Relaxed structures: amorphous Ge14As8Te78

A learned potential made each cell by melting and quenching, and DFT then relaxed it at 0 K.

A cell of the glass, with its volume free (8 As, 14 Ge and 78 Te atoms), relaxed in r2SCAN+rVV10:
100
Lattice="15.2369 0 0 0 15.2369 0 0 0 15.2369" pbc="T T T"
Te 11.785 8.499 0.005
Te 5.768 0.798 0.067
Te 5.26 11.84 0.069
Te 9.813 10.978 0.186
As 1.521 11.632 0.248
As 14.234 11.682 0.364
Ge 4.092 14.09 0.781
Te 0.612 3.982 0.918
Te 5.509 5.647 0.915
Te 0.394 8.134 1.569
Ge 11.765 14.192 1.883
Te 14.087 0.056 2.051
Te 9.859 0.69 2.087
Te 8.698 8.655 2.08
Te 2.538 2.469 2.175
Te 4.759 10.15 2.415
Te 8.123 12.974 2.512
Te 6.389 1.729 2.558
Te 11.22 3.165 2.579
Ge 4.743 3.836 2.663
Ge 6.827 6.892 2.817
Te 13.953 10.81 2.822
Ge 14.982 4.87 3.243
Ge 7.248 10.569 3.204
Te 12.604 5.976 3.287
Te 11.507 12.084 3.44
Te 3.794 14.078 3.403
As 1.345 13.089 3.579
Ge 13.051 1.715 3.795
Te 1.521 6.668 3.902
Te 7.861 5.025 4.272
Te 5.175 8.024 4.522
Te 1.506 10.828 4.947
Te 7.244 14.106 4.901
As 5.207 4.844 4.973
Te 14.915 3.032 5.055
Te 1.354 14.826 5.568
Te 11.817 0.302 5.651
Te 10.374 7.982 5.84
Te 7.428 10.174 5.824
Te 5.913 2.394 5.913
Ge 12.537 6.493 5.913
Te 10.034 2.405 6.009
Te 14.582 8.169 6.203
Te 3.97 11.038 6.193
Te 2.374 4.912 6.251
Te 8.948 12.506 6.317
As 3.123 7.193 7.314
Te 3.743 1.243 7.42
Te 14.924 13.692 7.511
Te 5.64 6.695 7.696
Te 12.463 4.572 7.77
As 8.729 1.293 8.008
Te 7.372 3.588 8.015
Te 9.347 6.898 8.137
Te 13.838 0.883 8.31
Te 13.646 9.553 8.437
Te 10.874 10.884 8.771
Te 3.42 11.132 8.904
Te 14.779 5.515 8.96
Te 3.392 3.376 9.192
Te 11.219 14.339 9.398
Te 6.735 9.843 9.479
As 4.763 13.296 9.508
Ge 9.247 8.989 9.702
Te 8.809 12.84 9.688
Te 2.505 7.205 10.003
Te 2.58 14.733 9.991
Te 10.222 1.663 10.139
Ge 4.793 5.881 10.147
Te 13.706 7.551 10.472
Te 15.112 1.696 10.727
Te 8.768 4.461 10.812
Ge 3.903 1.507 11.054
Te 6.463 0.983 11.298
Te 0.049 12.285 11.678
Ge 6.54 10.807 11.9
Te 12.953 10.738 12.015
Te 6.502 6.806 12.099
Te 4.715 12.655 12.071
Te 10.017 8.573 12.191
Te 8.97 11.752 12.387
Ge 6.851 3.339 12.476
Ge 10.263 5.908 12.51
Te 12.671 4.877 12.572
Te 13.957 0.318 12.802
Te 4.252 4.558 12.962
Te 1.719 6.214 13.023
Te 1.584 10.413 13.115
Te 2.626 2.218 13.188
Te 9.807 14.877 13.356
Te 11.659 1.809 13.458
Te 5.691 8.993 13.585
As 14.011 9.578 14.193
Te 8.569 2.867 14.479
Te 11.565 13.136 14.621
Te 1.789 14.136 14.745
Te 9.118 5.555 14.846
Te 13.603 6.217 14.867
Te 2.54 7.909 15.043

A cell of the glass, with its volume free (8 As, 14 Ge and 78 Te atoms), relaxed in r2SCAN+rVV10:
100
Lattice="15.2686 0 0 0 15.2686 0 0 0 15.2686" pbc="T T T"
Te 9.674 3.888 0.136
Te 9.448 10.062 0.106
Te 0.856 0.673 0.171
Ge 11.424 14.764 0.267
As 12.008 9.571 0.528
Te 8.907 14.023 0.529
Te 2.695 5.515 0.734
Te 15.198 8.265 0.839
Te 13.857 3.502 1.003
As 9.468 6.44 0.958
Te 12.03 7.011 1.076
Te 5.596 1.884 1.247
Te 0.616 12.526 1.335
Te 4.828 14.505 1.363
Te 3.158 8.207 1.808
Ge 0.673 4.581 2.17
Ge 14.936 10.374 2.435
Te 4.145 11.278 2.501
Te 8.299 10.473 2.563
Te 12.134 0.198 2.702
Ge 10.048 3.53 2.677
Te 5.777 7.293 2.853
Te 12.353 10.734 2.882
As 9.169 12.968 2.981
Te 2.021 2.621 3.329
Te 4.11 4.67 3.316
Te 12.523 4.077 3.397
Te 8.84 5.775 3.467
Te 15.051 6.501 3.667
Te 9.733 1.118 3.758
Te 0.584 13.737 3.979
Te 6.975 13.832 4.135
Ge 2.372 11.906 4.324
Ge 2.352 7.482 4.503
As 5.848 11.416 4.555
Te 0.8 9.828 4.821
Te 12.516 8.325 5.191
Te 5.026 8.313 5.374
Te 4.378 0.693 5.532
Te 7.85 3.368 5.675
Te 4.939 3.453 5.925
Te 0.612 2.837 5.956
Te 3.925 12.521 6.29
Te 11.839 10.596 6.707
Te 10.893 3.566 6.774
Te 11.468 14.66 6.946
Ge 2.203 1.003 6.951
Te 1.085 13.958 7.045
Te 0.612 6.852 7.107
Te 13.089 6.488 7.246
Te 7.469 1.185 7.509
Te 7.507 6.081 7.454
Te 9.415 12.928 7.837
Ge 10.051 1.396 7.971
Te 7.289 8.92 8.135
Te 3.467 8.287 8.351
Te 14.312 2.383 8.509
Te 3.369 5.521 8.79
Te 0.522 10.816 8.793
Ge 13.235 10.352 8.933
Te 6.516 12.191 8.877
Te 9.826 5.22 8.959
Te 3.101 1.833 9.281
As 1.015 8.282 9.34
Te 9.665 9.403 9.331
Te 13.255 14.457 9.357
Te 12.847 7.985 10.113
Te 6.643 14.817 10.069
Te 5.724 5.186 10.188
Ge 9.193 14.165 10.188
As 10.509 1.07 10.381
Ge 0.749 1.924 10.423
Te 12.389 4.072 10.565
Te 12.433 12.106 10.744
Te 8.188 2.241 10.966
Te 3.306 12.171 11.127
Te 5.987 8.743 11.304
Ge 5.772 11.355 11.258
Te 0.283 14.726 11.419
Te 14.963 5.736 11.572
Te 8.894 6.314 11.792
As 9.217 9.032 11.897
Te 9.38 12.383 12.144
Te 1.796 7.599 12.55
Te 11.816 9.237 12.45
Te 0.66 3.343 12.615
Te 4.196 5.067 12.638
Te 4.286 0.884 12.752
Te 11.319 5.445 12.753
Te 6.844 12.588 13.275
Te 8.42 1.057 13.54
Te 0.139 9.552 13.539
Ge 14.253 15.16 13.714
Te 12.102 1.429 13.801
Te 2.683 12.241 13.806
As 6.11 2.308 14.015
Te 5.626 8.922 14.129
Te 5.996 6.207 14.403
Te 12.929 12.956 14.363
Ge 3.131 14.748 14.62

A cell of the glass, with its volume free (8 As, 14 Ge and 78 Te atoms), relaxed in r2SCAN+rVV10:
100
Lattice="15.1204 0 0 0 15.1204 0 0 0 15.1204" pbc="T T T"
Ge 8.025 4.711 0.048
Te 7.717 1.815 0.1
Te 9.151 7.36 0.225
Ge 5.374 11.656 0.391
Te 4.72 2.733 0.741
Te 11.75 14.904 0.698
Te 12.982 3.333 0.87
Ge 14.637 5.471 1.164
Ge 3.989 8.57 1.185
Te 13.234 9.243 1.295
Te 7.218 13.079 1.69
Te 3.775 14.849 1.701
Te 14.308 14.365 1.793
Te 3.456 11.07 2.077
Te 10.087 1.108 2.513
Te 15.111 2.025 2.502
Te 9.019 5.039 2.499
Te 12.83 6.707 2.758
Te 8.365 10.433 2.991
Ge 11.379 3.483 3.089
Te 1.262 4.753 3.124
Te 4.953 6.843 3.067
As 5.811 14.618 3.341
Te 10.603 12.137 3.373
Ge 12.479 10.238 3.756
Te 9.901 8.305 3.948
Te 1.988 0.254 4.026
Te 13.922 12.73 4.049
Te 8.112 3.006 4.271
Te 4.135 2.367 4.586
Te 2.019 9.244 4.814
As 13.741 7.136 5.273
Ge 4.206 7.874 5.34
Te 4.776 13.27 5.41
Te 12.642 0.359 5.482
Te 5.836 4.512 5.503
Te 14.804 4.695 5.513
Te 8.436 14.863 5.659
Te 7.264 12.293 6.23
Te 10.682 11.515 6.349
Te 11.51 6.19 6.422
Te 0.706 1.267 6.548
As 9.99 8.378 6.618
Te 3.429 5.785 6.716
Ge 10.796 14.092 6.698
Te 6.132 9.232 6.779
Te 11.279 2.318 7.04
As 7.826 7.202 7.069
Te 3.195 2.322 7.223
Ge 1.526 10.118 7.211
Te 1.511 12.734 7.219
Te 7.131 1.589 7.507
Te 13.52 3.412 8.247
Te 14.324 9.417 8.181
Te 14.234 12.478 8.621
Te 3.221 9.375 9.009
As 5.062 6.538 9.201
Te 10.752 14.421 9.254
Te 14.521 0.238 9.403
Te 8.824 4.559 9.371
Te 10.811 11.543 9.384
Te 6.253 14.96 9.376
Te 6.078 4.003 9.512
Te 12.119 5.569 9.52
Ge 8.392 7.195 9.512
Te 0.936 5.845 9.79
Te 10.652 8.351 10.01
Te 7.72 11.627 10.256
Te 1.673 2.162 10.497
Ge 1.006 8.951 10.6
Ge 3.282 6.144 10.88
Te 6.559 7.657 11.237
Te 3.145 0.033 11.314
Te 8.234 0.71 11.268
Te 5.033 11.645 11.279
Te 0.75 11.547 11.628
Te 13.062 14.983 11.798
Te 12.977 11.144 11.901
Te 12.928 4.129 11.951
Te 3.54 3.858 12.153
Ge 15.026 5.643 12.233
Te 3.192 8.258 12.433
As 8.26 11.191 12.779
Te 6.202 1.779 12.882
As 9.301 4.544 13.028
Te 14.324 8.021 13.017
Te 10.414 9.651 13.114
Te 14.774 1.163 13.543
Te 10.133 2.107 13.493
Te 5.165 13.328 13.463
Te 9.654 13.33 13.518
Te 1.787 14.614 13.77
Te 11.244 5.995 14.021
Te 1.55 4.66 14.084
Te 1.747 10.926 14.244
Ge 1.527 8.196 14.603
Te 13.289 11.741 14.704
Te 5.516 5.299 14.905
Te 6.159 9.272 14.864
As 10.712 11.473 15.115

A cell of the glass, with its volume free (8 As, 14 Ge and 78 Te atoms), relaxed in r2SCAN+rVV10:
100
Lattice="15.3594 0 0 0 15.3594 0 0 0 15.3594" pbc="T T T"
Te 3.66 5.715 0.234
Te 14.934 6.577 0.348
Te 12.537 9.771 0.325
Te 4.265 13.19 0.311
Te 9.199 12.307 0.548
Te 3.42 8.531 1.154
Ge 13.803 0.592 1.483
Te 11.706 4.68 1.54
Te 9.354 8.123 1.465
Te 1.009 15.356 1.487
Te 4.367 1.528 1.698
Ge 6.317 3.261 1.72
As 9.215 5.549 1.862
Te 5.789 5.761 2.091
Te 12.326 13.904 2.109
Ge 0.498 11.021 2.233
Te 8.288 15.326 2.189
Te 3.074 11.26 2.495
Te 1.69 5.042 2.665
Ge 2.132 7.553 3.189
Te 13.828 2.399 3.349
Te 15.126 8.713 3.298
Te 8.128 2.424 3.418
Te 12.476 6.167 3.731
Te 6.607 11.764 3.718
Te 14.658 12.685 3.914
As 8.893 8.861 3.974
Te 11.296 9.937 3.989
Te 0.959 1.404 4.195
Te 6.607 14.468 4.362
Te 3.055 14.21 4.729
Te 5.528 8.224 5.053
Te 0.404 5.035 5.285
As 2.968 8.077 5.45
Te 10.896 12.273 5.418
Te 8.593 6.651 5.472
Te 10.934 5.087 5.706
Te 4.774 4.409 5.868
Te 1.166 12.391 5.911
Te 3.887 1.834 5.97
Te 5.227 10.946 6.069
Te 12.433 15.23 6.284
Ge 2.608 5.805 6.385
Te 15.129 9.677 6.67
Te 4.678 13.782 6.92
Te 12.999 2.443 7.305
Te 12.585 8.52 7.329
Te 8.87 1.661 7.357
Te 8.682 10.114 7.611
Ge 11.142 10.863 7.588
Te 1.458 1.821 7.769
Te 13.727 13.661 8.149
Te 7.722 4.251 8.207
Te 3.258 9.395 8.445
As 9.554 7.872 8.668
Ge 10.893 2.476 8.858
Te 2.096 5.823 8.944
Ge 0.789 10.241 9.046
As 7.788 15.1 8.972
As 3.049 3.368 9.236
Te 5.389 0.759 9.438
Te 7.12 7.043 9.391
As 10.231 4.799 9.477
Te 11.804 12.325 9.612
Te 1.317 12.728 9.669
Te 14.793 2.164 9.905
Te 13.124 5.281 10.007
Ge 12.907 7.873 9.961
Te 6.429 11.537 10.33
Te 11.453 0.668 10.648
Ge 4.191 10.21 10.704
Te 10.624 8.72 10.963
Te 14.956 9.08 11.107
Te 8.802 0.237 11.34
Te 1.757 2.771 11.456
As 9.123 3.907 11.52
Te 5.033 4.758 11.591
Ge 7.446 5.763 11.672
Te 5.739 2.035 11.873
Te 2.447 11.676 12.024
Te 4.522 8.269 12.329
Te 14.561 14.437 12.391
Ge 6.502 12.085 12.871
Te 12.349 12.901 13.073
Te 10.862 4.733 13.321
Te 8.896 11.199 13.413
Te 0.915 5.264 13.647
Te 5.984 14.46 13.723
Te 7.551 7.215 13.823
Te 13.025 7.697 13.982
Te 1.33 14.083 14.096
Te 4.676 10.639 14.185
Te 3.426 2.035 14.496
Te 13.035 1.76 14.623
Te 7.343 2.974 14.692
Ge 8.779 5.162 14.837
Te 10.321 1.049 14.857
Te 0.836 2.844 15.206
Te 14.789 11.339 15.207
Ge 11.113 13.937 15.17

A cell of the glass, with its volume free (8 As, 14 Ge and 78 Te atoms), relaxed in r2SCAN+rVV10:
100
Lattice="15.1716 0 0 0 15.1716 0 0 0 15.1716" pbc="T T T"
Te 1.922 3.192 0.108
Te 9.637 5.867 0.087
Te 9.034 2.08 0.22
Ge 14.577 9.027 0.387
Te 9.781 9.58 0.39
Ge 7.03 10.144 0.356
Te 10.608 13.251 0.588
Te 3.854 13.862 0.591
Ge 14.854 2.273 0.995
Te 13.036 4.107 1.073
As 7.834 4.278 1.161
Te 0.987 7.16 1.286
Ge 7.938 14.479 1.304
Te 5.051 6.438 1.591
Ge 11.894 0.029 1.678
Te 5.442 0.843 1.749
Te 13.273 10.761 1.818
As 9.462 7.562 2.063
Te 2.352 10.14 2.343
As 10.531 1.947 2.472
Te 7.375 11.959 2.504
Ge 10.051 11.405 2.61
As 11.8 7.622 2.906
Te 0.386 1.173 3.246
Te 4.651 8.657 3.179
Te 4.128 4.447 3.267
Te 3.257 12.983 3.317
Te 8.861 0.292 3.744
Te 8.599 4.193 3.743
Te 13.133 14.33 3.811
Ge 14.743 11.099 4.143
Te 4.242 0.352 4.321
Te 11.607 5.251 4.379
Te 10.594 9.16 4.633
Te 14.482 5.29 4.842
Te 7.457 6.656 4.846
Te 0.263 8.524 4.805
Te 10.661 13.248 4.793
Ge 14.27 2.715 5.033
Te 11.739 2.212 5.302
Te 6.477 13.33 5.32
Ge 5.346 5.198 5.497
Te 12.463 11.062 5.878
Te 8.057 11.118 6.207
Te 2.493 11.799 6.16
Te 6.066 9.192 6.332
Te 3.594 6.748 6.709
Te 5.963 3.073 6.85
Te 15.164 1.435 7.138
Te 2.912 14.494 7.072
As 14.647 9.145 7.256
Te 12.614 7.514 7.486
Te 14.225 12.92 7.642
Te 2.546 2.568 7.656
Te 8.695 3.746 7.678
Te 8.781 6.533 7.754
Te 5.626 14.279 7.796
Te 8.907 0.381 8.08
Te 11.757 14.749 8.088
Te 4.015 10.605 8.227
Te 11.878 3.757 8.325
Te 1.321 8.075 8.834
As 0.453 5.618 8.982
Te 4.749 6.315 9.214
Te 11.647 9.136 9.63
Te 13.793 11.098 9.732
Te 7.985 12.032 9.707
As 11.806 1.554 9.877
Ge 2.583 5.242 10.278
Te 2.252 11.539 10.348
Ge 8.211 14.54 10.402
Te 2.956 2.665 10.454
Te 9.823 6.791 10.496
Te 0.538 14.599 10.501
Te 5.946 0.737 10.573
Ge 11.814 5.043 10.647
Te 14.259 1.814 10.87
Te 14.145 6.225 11.131
Te 11.665 13.013 11.103
Te 4.758 9.491 11.245
Te 8.707 2.97 11.524
Ge 8.4 11.02 12.032
Te 6.888 4.952 12.059
Te 4.444 12.161 12.129
Te 7.237 8.699 12.321
Te 9.897 14.92 12.335
Te 10.95 10.779 12.611
Te 2.445 6.232 12.715
Te 11.083 3.681 12.795
Te 1.527 14.485 13.08
As 0.606 4.407 13.209
Te 4.738 3.463 13.315
Te 5.743 0.905 13.381
Te 0.772 10.308 13.628
Te 7.141 12.354 13.88
Te 12.852 7.598 14.185
Te 14.816 12.962 14.444
Te 13.457 0.496 14.781
Ge 14.564 5.746 14.926
Te 3.291 11.046 14.925

A cell of the glass, with its volume free (8 As, 14 Ge and 78 Te atoms), relaxed in r2SCAN+rVV10:
100
Lattice="15.2101 0 0 0 15.2101 0 0 0 15.2101" pbc="T T T"
Te 4.55 0.022 0.127
Te 10.146 1.16 0.056
Te 1.909 11.837 0.245
Te 14.168 12.072 0.174
Ge 10.903 3.674 0.256
Te 0.509 8.12 0.408
Te 6.673 9.513 0.465
Te 11.766 8.235 0.737
Te 8.627 4.803 1.02
Ge 8.514 11.23 1.318
Ge 4.6 3.989 1.647
Te 13.769 14.548 1.633
Te 3.816 7.77 1.838
As 4.947 13.108 1.769
Te 12.71 4.333 2.004
Te 2.11 0.503 2.201
Te 1.979 3.655 2.168
Te 5.959 1.845 2.422
Te 7.521 13.393 2.425
Te 11.291 13.741 2.619
Te 1.554 6.497 2.819
Te 14.055 10.232 2.855
Te 10.059 9.966 3.029
As 8.285 7.991 3.077
Te 5.479 5.943 3.234
Te 11.077 2.399 3.497
Ge 9.077 4.186 3.529
Te 2.066 12.233 3.733
Te 4.592 10.429 4.004
Te 3.651 14.466 4.245
Te 12.832 12.328 4.402
Te 15.048 0.64 4.482
Te 9.975 6.457 4.543
Te 6.924 3.346 4.696
Te 13.672 8.465 5.111
Te 6.771 8.742 5.067
Te 3.088 3.575 5.307
Te 8.324 14.841 5.433
Te 13.983 4.473 5.876
Te 2.627 8.569 5.929
Ge 0.719 2.642 5.954
Ge 12.066 2.685 5.986
As 7.72 12.378 6.183
Te 5.093 12.079 6.27
Ge 0.332 9.659 6.462
Te 0.279 12.307 6.484
Te 13.017 0.326 6.563
Te 9.809 3.237 7.24
Te 1.229 6.519 7.371
Te 11.345 11.241 7.482
Te 9.395 6.797 7.584
Te 6.498 6.38 7.751
Ge 3.407 3.551 7.925
Te 4.68 -0.001 7.954
Te 8.952 0.604 8.026
Ge 13.722 11.76 8.443
Te 1.319 2.072 8.479
Te 5.765 2.518 8.467
Te 12.563 7.697 8.486
As 3.486 5.939 8.562
Te 7.731 12.877 8.752
Te 14.901 9.396 9.094
Te 2.175 11.28 9.247
Ge 11.52 14.801 9.287
Ge 1.219 13.98 9.371
As 8.156 9.964 9.464
As 10.158 11.393 9.846
Te 12.023 2.224 9.921
Te 15.165 4.814 9.862
As 6.868 6.021 10.381
Te 9.139 7.421 10.379
Te 4.74 13.891 10.394
Te 13.951 13.387 10.486
Te 13.284 6.548 10.902
Te 2.988 6.165 11.099
Te 14.46 2.312 11.331
Te 5.25 7.842 11.374
Te 6.459 1.298 11.472
Te 11.646 9.872 11.5
Te 9.947 14.427 11.555
Te 3.217 10.597 11.745
Te 2.403 14.699 11.707
Te 7.421 10.713 11.853
Te 8.458 3.22 12.2
Ge 10.817 1.603 12.441
As 1.142 11.678 12.919
Te 3.64 2.547 12.982
Ge 9.671 10.147 13.11
Te 11.535 4.559 13.162
Te 13.443 0.386 13.262
Te 14.706 9.644 13.341
Te 1.059 3.623 13.514
Te 7.025 14.822 13.669
Te 4.909 4.639 14.335
Te 9.5 7.887 14.475
Te 10.006 12.222 14.622
Te 4.991 11.578 14.726
Ge 7.667 2.263 14.765
Te 13.616 6.267 14.75
Te 14.974 1.738 15.158
